Relaxed crystal structures

SrCa5Sn3 (P3m1), relaxed in r2SCAN:
{"group": "P3m1", "cell": {"a": 5.389, "c": 13.226}, "sites": [["Sn", "1a", 0, 0, 0.996], ["Sn", "1c", "2/3", "1/3", 0.3403], ["Sn", "1b", "1/3", "2/3", 0.6691], ["Sr", "1a", 0, 0, 0.2522], ["Ca", "1a", 0, 0, 0.749], ["Ca", "1c", "2/3", "1/3", 0.5859], ["Ca", "1c", "2/3", "1/3", 0.0803], ["Ca", "1b", "1/3", "2/3", 0.9153], ["Ca", "1b", "1/3", "2/3", 0.424]]}
